Relaxed crystal structures

ScSbO4 (Pmmm), relaxed in r2SCAN:
{"group": "Pmmm", "cell": {"a": 6.688, "b": 6.787, "c": 3.162}, "sites": [["Sc", "1a", 0, 0, 0], ["Sc", "1d", 0.5, 0, 0.5], ["Sb", "1f", 0.5, 0.5, 0], ["Sb", "1g", 0, 0.5, 0.5], ["O", "2i", 0.3012, 0, 0], ["O", "2k", 0.1982, 0.5, 0], ["O", "2n", 0, 0.2217, 0.5], ["O", "2p", 0.5, 0.3196, 0.5]]}
